Relaxed structures: Cu(001) on TaN-ended Ta2N(−12−11) (ε-Fe2N structure)

The metal film is strained to fit the substrate, and the learned potential PET-MAD placed it. DFT then relaxed the substrate's upper half and the film's two nearest planes, with the rest of the film rigid.

The substrate's slab alone (24 N and 48 Ta atoms), relaxed in r2SCAN+rVV10:
72
Lattice="7.2167 0 0 -2.8489 14.1494 0 0 0 26.663" pbc="T T F"
N 6.69 0.43 5.5
N 5.266 7.505 5.5
N -0.261 4.167 6.297
Ta -0.525 6.339 6.347
N 1.656 6.509 6.298
N -1.685 11.241 6.297
Ta -1.95 13.413 6.347
N 0.232 13.583 6.298
Ta 2.795 1.505 6.499
Ta 4.869 4.039 6.504
Ta 1.37 8.58 6.499
Ta 3.445 11.113 6.504
Ta -0.062 2.023 6.606
Ta 3.796 6.739 6.606
Ta -1.487 9.098 6.606
Ta 2.372 13.814 6.606
Ta 1.805 4.431 6.736
Ta 0.38 11.505 6.736
N 3.317 3.191 7.622
N 1.892 10.266 7.622
Ta 4.836 1.95 8.574
Ta -0.414 4.303 8.619
Ta 1.492 6.631 8.619
Ta 3.411 9.024 8.574
Ta -1.838 11.378 8.619
Ta 0.067 13.706 8.619
N -0.253 2.177 8.788
N 3.608 6.893 8.788
N -1.678 9.251 8.788
N 2.184 13.968 8.788
Ta 7.17 0.038 8.975
Ta 1.884 2.397 8.974
Ta 3.814 4.754 8.974
Ta 5.746 7.113 8.975
Ta 0.46 9.472 8.974
Ta 2.39 11.829 8.974
N 0.001 5.907 9.959
N -1.424 12.982 9.959
Ta -0.457 2.344 10.932
Ta 1.467 4.707 10.914
Ta 3.403 7.059 10.931
Ta -1.881 9.418 10.932
Ta 0.042 11.781 10.914
Ta 1.978 14.133 10.931
N 1.685 2.59 11.16
N 3.584 4.91 11.16
N 0.261 9.665 11.16
N 2.16 11.985 11.16
Ta 1.853 0.436 11.288
Ta 3.825 2.776 11.315
Ta 5.729 5.171 11.288
Ta 0.428 7.511 11.288
Ta 2.401 9.85 11.315
Ta 4.305 12.246 11.288
N 5.332 1.541 12.314
N 3.908 8.616 12.314
Ta 6.848 0.3 13.18
Ta 1.475 2.693 13.248
Ta 3.443 5.096 13.248
Ta 5.424 7.375 13.18
Ta 0.051 9.767 13.248
Ta 2.018 12.17 13.248
Ta 3.791 0.716 13.467
Ta 5.837 3.216 13.465
Ta 0.529 5.474 13.455
Ta 2.366 7.79 13.467
Ta 4.413 10.291 13.465
Ta -0.896 12.549 13.455
N 1.712 0.566 13.633
N 5.575 5.284 13.633
N 0.287 7.64 13.633
N 4.15 12.359 13.633

The strained film alone (64 Cu atoms), relaxed in r2SCAN+rVV10:
64
Lattice="7.2167 0 0 -2.8489 14.1494 0 0 0 26.663" pbc="T T F"
Cu 1.654 1.756 15.947
Cu 5.262 1.756 15.947
Cu -0.056 3.525 15.947
Cu 3.553 3.525 15.947
Cu 1.843 5.294 15.947
Cu 5.452 5.294 15.947
Cu 0.134 7.062 15.947
Cu 3.743 7.062 15.947
Cu -1.575 8.831 15.947
Cu 2.033 8.831 15.947
Cu 0.324 10.6 15.947
Cu 3.932 10.6 15.947
Cu -1.385 12.368 15.947
Cu 2.223 12.368 15.947
Cu 0.514 14.137 15.947
Cu 4.122 14.137 15.947
Cu -0.15 1.758 17.678
Cu 3.458 1.758 17.678
Cu 1.749 3.526 17.678
Cu 5.357 3.526 17.678
Cu 0.04 5.295 17.678
Cu 3.648 5.295 17.678
Cu 1.939 7.064 17.678
Cu 5.547 7.064 17.678
Cu 0.229 8.832 17.678
Cu 3.838 8.832 17.678
Cu -1.48 10.601 17.678
Cu 2.129 10.601 17.678
Cu 0.419 12.369 17.678
Cu 4.028 12.369 17.678
Cu -1.29 14.138 17.678
Cu 2.318 14.138 17.678
Cu 1.654 1.759 19.488
Cu 5.263 1.759 19.488
Cu -0.055 3.527 19.488
Cu 3.554 3.527 19.488
Cu 1.844 5.296 19.488
Cu 5.453 5.296 19.488
Cu 0.135 7.065 19.488
Cu 3.743 7.065 19.488
Cu -1.574 8.833 19.488
Cu 2.034 8.833 19.488
Cu 0.325 10.602 19.488
Cu 3.933 10.602 19.488
Cu -1.384 12.371 19.488
Cu 2.224 12.371 19.488
Cu 0.515 14.139 19.488
Cu 4.123 14.139 19.488
Cu -0.15 1.758 21.269
Cu 3.459 1.758 21.269
Cu 1.749 3.527 21.269
Cu 5.358 3.527 21.269
Cu 0.04 5.296 21.269
Cu 3.648 5.296 21.269
Cu 1.939 7.064 21.269
Cu 5.548 7.064 21.269
Cu 0.23 8.833 21.269
Cu 3.838 8.833 21.269
Cu -1.479 10.602 21.269
Cu 2.129 10.602 21.269
Cu 0.42 12.371 21.269
Cu 4.028 12.371 21.269
Cu -1.289 14.139 21.269
Cu 2.319 14.139 21.269
